Relaxed structures from a DFT study of SiMe3(OMe) adsorbed on bare NiAl(110)

They can include metastable forms and reference structures, such as a clean host or a free molecule. Learned potentials proposed many of the starting structures, and made any amorphous part.

A slab (Al32C4H12Ni32OSi), relaxed in r2SCAN+rVV10 with the first 32 atoms held:
82
Lattice="11.4299 0 0 -5.7149 8.0822 0 0 0 27" pbc="T T F"
Al 1.429 0 5
Al 4.286 0 5
Al 7.144 0 5
Al 10.001 0 5
Ni 0 2.021 5
Ni 2.857 2.021 5
Ni 5.715 2.021 5
Ni 8.572 2.021 5
Al -1.429 4.041 5
Al 1.429 4.041 5
Al 4.286 4.041 5
Al 7.144 4.041 5
Ni -2.857 6.062 5
Ni 0 6.062 5
Ni 2.857 6.062 5
Ni 5.715 6.062 5
Ni 0 0 7.021
Ni 2.857 0 7.021
Ni 5.715 0 7.021
Ni 8.572 0 7.021
Al -1.429 2.021 7.021
Al 1.429 2.021 7.021
Al 4.286 2.021 7.021
Al 7.144 2.021 7.021
Ni -2.857 4.041 7.021
Ni 0 4.041 7.021
Ni 2.857 4.041 7.021
Ni 5.715 4.041 7.021
Al -4.286 6.062 7.021
Al -1.429 6.062 7.021
Al 1.429 6.062 7.021
Al 4.286 6.062 7.021
Al 1.434 0.004 9.042
Al 7.137 0.005 9.043
Al 9.999 0.002 9.041
Ni 0.005 2.02 9.012
Ni 2.881 2.021 9.035
Ni 5.687 2.023 9.041
Ni 8.571 2.021 9.01
Al -1.427 4.039 9.043
Al 1.431 4.037 9.037
Al 4.28 4.045 9.036
Al 7.144 4.037 9.032
Ni -2.855 6.062 9.006
Ni 0.004 6.06 9.011
Ni 2.851 6.066 9.008
Ni 5.714 6.064 9.001
Al -1.426 8.081 9.039
Ni 2.887 0.009 10.947
Ni 0.007 4.04 10.947
Ni 2.869 4.032 10.939
Ni 5.7 4.029 10.927
Ni 8.566 4.04 10.945
Ni -5.714 8.081 10.943
Ni 2.854 8.08 10.946
Ni 5.692 0.008 10.953
Al -1.428 2.02 11.135
Al 1.429 2.022 11.117
Al 7.15 2.013 11.107
Al -1.426 6.054 11.121
Al 1.432 6.06 11.129
Al 4.282 6.064 11.119
Al 7.139 6.058 11.098
Al 4.278 2.019 11.482
H 5.437 3.913 13.2
H -3.136 7.557 13.499
O 4.368 2.175 13.554
H -0.017 7.436 13.92
C 5.095 3.328 14.057
H 1.656 0.737 14.305
C 2.515 0.072 14.41
H 5.966 3.002 14.629
H 4.432 3.939 14.669
Si 4.073 0.994 14.778
C -0.148 7.98 14.859
H 6.484 0.466 15.037
H -3.397 7.475 15.247
H -0.253 7.251 15.666
H 3.025 2.647 16.311
C 3.827 1.909 16.386
H 4.723 2.411 16.754
H 3.526 1.179 17.142

A slab (Al32C4H12Ni32OSi), relaxed in r2SCAN+rVV10 with the first 32 atoms held:
82
Lattice="11.4299 0 0 -5.7149 8.0822 0 0 0 27" pbc="T T F"
Al 1.429 0 5
Al 4.286 0 5
Al 7.144 0 5
Al 10.001 0 5
Ni 0 2.021 5
Ni 2.857 2.021 5
Ni 5.715 2.021 5
Ni 8.572 2.021 5
Al -1.429 4.041 5
Al 1.429 4.041 5
Al 4.286 4.041 5
Al 7.144 4.041 5
Ni -2.857 6.062 5
Ni 0 6.062 5
Ni 2.857 6.062 5
Ni 5.715 6.062 5
Ni 0 0 7.021
Ni 2.857 0 7.021
Ni 5.715 0 7.021
Ni 8.572 0 7.021
Al -1.429 2.021 7.021
Al 1.429 2.021 7.021
Al 4.286 2.021 7.021
Al 7.144 2.021 7.021
Ni -2.857 4.041 7.021
Ni 0 4.041 7.021
Ni 2.857 4.041 7.021
Ni 5.715 4.041 7.021
Al -4.286 6.062 7.021
Al -1.429 6.062 7.021
Al 1.429 6.062 7.021
Al 4.286 6.062 7.021
Al 1.432 0.005 9.038
Al 7.144 0.004 9.032
Al 10.002 0.003 9.043
Ni 0.005 2.021 9.012
Ni 2.881 2.021 9.034
Ni 5.687 2.019 9.04
Ni 8.57 2.022 9.01
Al -1.429 4.04 9.041
Al 1.434 4.038 9.042
Al 4.288 4.043 9.039
Al 7.137 4.036 9.043
Ni -2.863 6.058 9.007
Ni 0 6.061 9.003
Ni 2.86 6.061 9.007
Ni 5.718 6.064 9.009
Al -1.433 8.079 9.036
Ni 0.006 0.001 10.947
Ni 2.872 0.01 10.939
Ni 5.702 0.014 10.928
Ni 8.566 0.003 10.943
Ni -2.86 4.045 10.947
Ni 0.001 4.042 10.942
Ni 2.886 4.032 10.948
Ni 5.691 4.035 10.952
Al -1.428 2.022 11.134
Al 1.431 2.021 11.115
Al 7.15 2.029 11.107
Al -4.284 6.064 11.127
Al -1.43 6.061 11.121
Al 1.425 6.066 11.101
Al 4.287 6.071 11.123
Al 4.28 2.023 11.485
H 5.466 0.145 13.209
H 2.541 4.542 13.505
O 4.373 1.868 13.559
H 5.66 4.716 13.918
C 5.119 0.729 14.065
H 1.641 3.264 14.314
C 2.489 3.944 14.416
H 5.988 1.07 14.632
H 4.468 0.112 14.683
Si 4.064 3.049 14.781
C 5.54 4.168 14.856
H 6.466 3.615 15.03
H 2.282 4.619 15.254
H 5.426 4.895 15.665
H 3.048 1.382 16.322
C 3.838 2.134 16.392
H 4.742 1.649 16.76
H 3.525 2.861 17.148

A slab (Al32C4H12Ni32OSi), relaxed in r2SCAN+rVV10 with the first 32 atoms held:
82
Lattice="11.4299 0 0 -5.7149 8.0822 0 0 0 27" pbc="T T F"
Al 1.429 0 5
Al 4.286 0 5
Al 7.144 0 5
Al 10.001 0 5
Ni 0 2.021 5
Ni 2.857 2.021 5
Ni 5.715 2.021 5
Ni 8.572 2.021 5
Al -1.429 4.041 5
Al 1.429 4.041 5
Al 4.286 4.041 5
Al 7.144 4.041 5
Ni -2.857 6.062 5
Ni 0 6.062 5
Ni 2.857 6.062 5
Ni 5.715 6.062 5
Ni 0 0 7.021
Ni 2.857 0 7.021
Ni 5.715 0 7.021
Ni 8.572 0 7.021
Al -1.429 2.021 7.021
Al 1.429 2.021 7.021
Al 4.286 2.021 7.021
Al 7.144 2.021 7.021
Ni -2.857 4.041 7.021
Ni 0 4.041 7.021
Ni 2.857 4.041 7.021
Ni 5.715 4.041 7.021
Al -4.286 6.062 7.021
Al -1.429 6.062 7.021
Al 1.429 6.062 7.021
Al 4.286 6.062 7.021
Al 1.429 0.005 9.033
Al 7.141 0.004 9.038
Al 9.999 0.003 9.043
Ni 0.001 2.021 9.01
Ni 2.886 2.019 9.041
Ni 5.691 2.021 9.034
Ni 8.567 2.022 9.012
Al -1.427 4.04 9.041
Al 1.435 4.037 9.042
Al 4.283 4.043 9.039
Al 7.138 4.037 9.043
Ni -2.856 6.06 9.001
Ni 0.006 6.058 9.008
Ni 2.854 6.064 9.011
Ni 5.712 6.062 9.006
Al -1.423 8.08 9.036
Ni 0.006 0.002 10.945
Ni 2.872 0.013 10.927
Ni 5.702 0.011 10.939
Ni 8.566 0.002 10.947
Ni -2.858 4.043 10.943
Ni 0.004 4.044 10.946
Ni 5.685 4.032 10.948
Ni 2.88 4.035 10.952
Al -1.43 2.022 11.134
Al 1.422 2.029 11.107
Al 7.143 2.02 11.117
Al -4.282 6.066 11.098
Al -1.425 6.06 11.12
Al 1.425 6.065 11.129
Al 4.284 6.071 11.121
Al 4.293 2.024 11.484
H 3.149 0.12 13.205
H 6.033 4.533 13.498
O 4.195 1.872 13.557
H 2.909 4.73 13.878
C 3.451 0.73 14.06
H 6.916 3.26 14.334
C 6.071 3.947 14.418
H 2.554 1.067 14.585
H 4.088 0.139 14.717
Si 4.488 3.063 14.773
C 3.014 4.187 14.82
H 2.084 3.638 14.985
H 6.273 4.633 15.248
H 3.119 4.918 15.627
H 5.475 1.413 16.353
C 4.685 2.165 16.397
H 3.773 1.685 16.753
H 4.981 2.902 17.15

A slab (Al32C4H12Ni32OSi), relaxed in r2SCAN+rVV10 with the first 32 atoms held:
82
Lattice="11.4299 0 0 -5.7149 8.0822 0 0 0 27" pbc="T T F"
Al 1.429 0 5
Al 4.286 0 5
Al 7.144 0 5
Al 10.001 0 5
Ni 0 2.021 5
Ni 2.857 2.021 5
Ni 5.715 2.021 5
Ni 8.572 2.021 5
Al -1.429 4.041 5
Al 1.429 4.041 5
Al 4.286 4.041 5
Al 7.144 4.041 5
Ni -2.857 6.062 5
Ni 0 6.062 5
Ni 2.857 6.062 5
Ni 5.715 6.062 5
Ni 0 0 7.021
Ni 2.857 0 7.021
Ni 5.715 0 7.021
Ni 8.572 0 7.021
Al -1.429 2.021 7.021
Al 1.429 2.021 7.021
Al 4.286 2.021 7.021
Al 7.144 2.021 7.021
Ni -2.857 4.041 7.021
Ni 0 4.041 7.021
Ni 2.857 4.041 7.021
Ni 5.715 4.041 7.021
Al -4.286 6.062 7.021
Al -1.429 6.062 7.021
Al 1.429 6.062 7.021
Al 4.286 6.062 7.021
Al 1.429 0.005 9.033
Al 7.141 0.004 9.037
Al 9.999 0.003 9.043
Ni 0.002 2.021 9.01
Ni 2.886 2.019 9.041
Ni 5.692 2.021 9.034
Ni 8.568 2.022 9.012
Al -1.427 4.04 9.041
Al 1.435 4.037 9.043
Al 4.283 4.043 9.039
Al 7.138 4.037 9.042
Ni -2.856 6.06 9.001
Ni 0.006 6.058 9.008
Ni 2.854 6.064 9.011
Ni 5.712 6.062 9.006
Al -1.423 8.079 9.036
Ni 0.006 0.002 10.945
Ni 2.872 0.013 10.927
Ni 5.704 0.01 10.939
Ni 8.566 0.002 10.947
Ni -2.858 4.043 10.943
Ni 0.004 4.043 10.946
Ni 5.686 4.033 10.947
Ni 2.88 4.034 10.953
Al -1.43 2.021 11.134
Al 1.423 2.029 11.107
Al 7.144 2.02 11.116
Al -4.282 6.066 11.098
Al -1.425 6.06 11.119
Al 1.426 6.064 11.13
Al 4.284 6.07 11.121
Al 4.295 2.023 11.482
H 3.132 0.132 13.203
H 6.011 4.557 13.495
O 4.205 1.868 13.553
H 2.895 4.703 13.913
C 3.475 0.718 14.059
H 6.924 3.291 14.307
C 6.069 3.963 14.408
H 2.605 1.047 14.63
H 4.137 0.107 14.672
Si 4.504 3.051 14.775
C 3.017 4.156 14.851
H 2.096 3.594 15.022
H 6.269 4.643 15.243
H 3.122 4.883 15.66
H 5.541 1.396 16.314
C 4.743 2.138 16.386
H 3.845 1.642 16.754
H 5.047 2.868 17.141

A slab (Al32C4H12Ni32OSi), relaxed in rev-vdW-DF2 with the first 32 atoms held:
82
Lattice="11.5225 0 0 -5.7612 8.1476 0 0 0 27.2187" pbc="T T F"
Al 1.441 0 5.04
Al 4.321 0 5.04
Al 7.202 0 5.04
Al 10.082 0 5.04
Ni 0 2.037 5.04
Ni 2.88 2.037 5.04
Ni 5.761 2.037 5.04
Ni 8.641 2.037 5.04
Al -1.441 4.074 5.04
Al 1.441 4.074 5.04
Al 4.321 4.074 5.04
Al 7.202 4.074 5.04
Ni -2.88 6.111 5.04
Ni 0 6.111 5.04
Ni 2.88 6.111 5.04
Ni 5.761 6.111 5.04
Ni 0 0 7.078
Ni 2.88 0 7.078
Ni 5.761 0 7.078
Ni 8.641 0 7.078
Al -1.441 2.037 7.078
Al 1.441 2.037 7.078
Al 4.321 2.037 7.078
Al 7.202 2.037 7.078
Ni -2.88 4.074 7.078
Ni 0 4.074 7.078
Ni 2.88 4.074 7.078
Ni 5.761 4.074 7.078
Al -4.321 6.111 7.078
Al -1.441 6.111 7.078
Al 1.441 6.111 7.078
Al 4.321 6.111 7.078
Al 1.445 0.004 9.119
Al 4.324 0.004 9.115
Al 7.196 0.004 9.119
Al 10.08 0.002 9.117
Ni 0.004 2.036 9.082
Ni 2.897 2.036 9.095
Ni 5.74 2.04 9.1
Ni 8.641 2.037 9.08
Al -1.438 4.072 9.119
Al 1.443 4.071 9.116
Al 4.314 4.072 9.112
Al 7.203 4.07 9.109
Ni -2.877 6.113 9.076
Ni 0.003 6.11 9.08
Ni 2.875 6.113 9.079
Ni 5.76 6.111 9.072
Ni 0.001 -0.001 11.037
Ni 2.914 0.012 11.039
Ni 5.736 0.009 11.045
Ni 0.006 4.072 11.041
Ni 2.897 4.063 11.035
Ni 5.743 4.062 11.018
Ni 8.636 4.073 11.04
Ni 2.877 8.146 11.04
Al -1.44 2.037 11.237
Al 1.445 2.038 11.217
Al 7.202 2.031 11.206
Al -1.438 6.103 11.221
Al 1.443 6.108 11.228
Al 4.317 6.113 11.221
Al 7.198 6.108 11.199
Al 4.315 2.035 11.594
H 5.422 3.969 13.334
H -3.176 7.685 13.591
O 4.419 2.188 13.706
H -0.019 7.481 13.956
C 5.151 3.347 14.201
C 2.554 0.083 14.546
H 1.698 0.775 14.504
H 6.074 3.028 14.709
Si 4.145 0.968 14.916
H 4.511 3.929 14.878
C -0.129 7.991 14.926
H 6.565 0.396 15.116
H -3.396 7.5 15.351
H -0.235 7.223 15.71
H 3.16 2.597 16.543
C 3.961 1.843 16.566
H 4.883 2.326 16.917
H 3.678 1.088 17.317

A slab (Al32C4H12Ni32OSi), relaxed in vdW-DF2 with the first 32 atoms held:
82
Lattice="11.7522 0 0 -5.8761 8.3101 0 0 0 27.7614" pbc="T T F"
Al 1.469 0 5.141
Al 4.407 0 5.141
Al 7.346 0 5.141
Al 10.283 0 5.141
Ni 0 2.078 5.141
Ni 2.938 2.078 5.141
Ni 5.876 2.078 5.141
Ni 8.814 2.078 5.141
Al -1.469 4.155 5.141
Al 1.469 4.155 5.141
Al 4.407 4.155 5.141
Al 7.346 4.155 5.141
Ni -2.938 6.233 5.141
Ni 0 6.233 5.141
Ni 2.938 6.233 5.141
Ni 5.876 6.233 5.141
Ni 0 0 7.219
Ni 2.938 0 7.219
Ni 5.876 0 7.219
Ni 8.814 0 7.219
Al -1.469 2.078 7.219
Al 1.469 2.078 7.219
Al 4.407 2.078 7.219
Al 7.346 2.078 7.219
Ni -2.938 4.155 7.219
Ni 0 4.155 7.219
Ni 2.938 4.155 7.219
Ni 5.876 4.155 7.219
Al -4.407 6.233 7.219
Al -1.469 6.233 7.219
Al 1.469 6.233 7.219
Al 4.407 6.233 7.219
Ni -2.937 6.233 9.25
Ni 5.875 6.233 9.249
Al 1.47 0.001 9.311
Al 4.409 0.002 9.31
Al 7.344 0.001 9.312
Al 10.283 0.001 9.312
Ni 0.002 2.078 9.253
Ni 2.943 2.077 9.257
Ni 5.87 2.078 9.256
Ni 8.814 2.078 9.252
Al -1.468 4.154 9.313
Al 1.47 4.154 9.311
Al 4.404 4.153 9.309
Al 7.346 4.154 9.309
Ni 0.002 6.232 9.251
Ni 2.937 6.233 9.251
Ni 0.002 0.001 11.28
Ni 2.948 0.001 11.277
Ni 5.869 0.001 11.28
Ni 8.812 0 11.28
Ni 0.004 4.153 11.281
Ni 2.944 4.152 11.278
Ni 5.869 4.154 11.271
Ni 8.811 4.154 11.281
Al -1.469 2.077 11.475
Al 1.472 2.078 11.473
Al 7.345 2.076 11.461
Al -1.467 6.227 11.462
Al 1.471 6.231 11.471
Al 4.405 6.236 11.466
Al 7.344 6.231 11.459
Al 4.406 2.077 11.566
H 5.32 4.136 14.119
H -2.941 8.013 14.155
H 0.212 7.814 14.442
O 4.567 2.282 14.623
C 5.397 3.429 14.945
H 6.448 3.141 15.059
C 2.907 0.025 15.199
H 2.018 0.649 15.328
C 0.131 8.185 15.467
H 6.924 0.43 15.691
Si 4.471 0.955 15.674
H -3.089 7.442 15.822
H 5.05 3.912 15.863
H 0.097 7.32 16.138
C 4.355 1.566 17.461
H 3.516 2.255 17.595
H 5.266 2.076 17.786
H 4.198 0.719 18.136
